Relaxed surfaces of N7Ta12Nb3Hg3 (C2/m)

Miller indices refer to the conventional cell with roughly a = 5.3 Å, b = 9.2 Å, c = 29.8 Å, beta = 93.4°. A slab's termination, or an adsorbate's site, needn't be the most stable one. Unless it was free, the lattice is the bulk crystal's, which may come from another functional.

A (001) slab (6 Hg, 14 N, 6 Nb and 24 Ta atoms), relaxed in r2SCAN:
50
Lattice="5.3079 0 0 2.6519 4.598 0 0 0 41.8959" pbc="T T F"
Hg 3.512 0.033 7.446
Hg 6.176 1.572 7.446
Hg 3.51 3.112 7.446
Nb 5.269 0.067 9.901
Nb 2.661 1.573 9.901
Nb 5.268 3.079 9.901
N 1.746 0.04 11.132
N 7.053 3.105 11.132
Ta 3.517 0.042 12.346
Ta 6.166 1.573 12.346
Ta 3.515 3.103 12.347
N 4.399 1.573 13.563
Ta 5.285 0.04 14.779
Ta 2.629 1.573 14.779
Ta 5.284 3.106 14.779
N 1.746 0.04 16.029
N 7.053 3.106 16.029
Ta 3.516 0.043 17.273
Ta 6.166 1.573 17.273
Ta 3.515 3.104 17.273
N 4.399 1.573 18.488
Ta 5.284 0.041 19.7
Ta 2.63 1.573 19.7
Ta 5.283 3.106 19.7
N 1.746 0.041 20.948
N 7.052 3.106 20.948
Ta 3.515 0.041 22.195
Ta 6.168 1.573 22.195
Ta 3.514 3.106 22.196
N 4.399 1.574 23.408
Ta 5.283 0.043 24.623
Ta 2.632 1.574 24.623
Ta 5.282 3.104 24.623
N 1.745 0.041 25.867
N 7.052 3.106 25.867
Ta 3.514 0.041 27.117
Ta 6.169 1.574 27.117
Ta 3.513 3.107 27.117
N 4.399 1.574 28.333
Ta 5.283 0.043 29.549
Ta 2.632 1.574 29.55
Ta 5.281 3.105 29.55
N 1.745 0.042 30.764
N 7.052 3.107 30.764
Nb 3.53 0.068 31.995
Nb 6.137 1.574 31.995
Nb 3.529 3.08 31.995
Hg 5.288 0.035 34.45
Hg 2.622 1.575 34.45
Hg 5.286 3.114 34.45
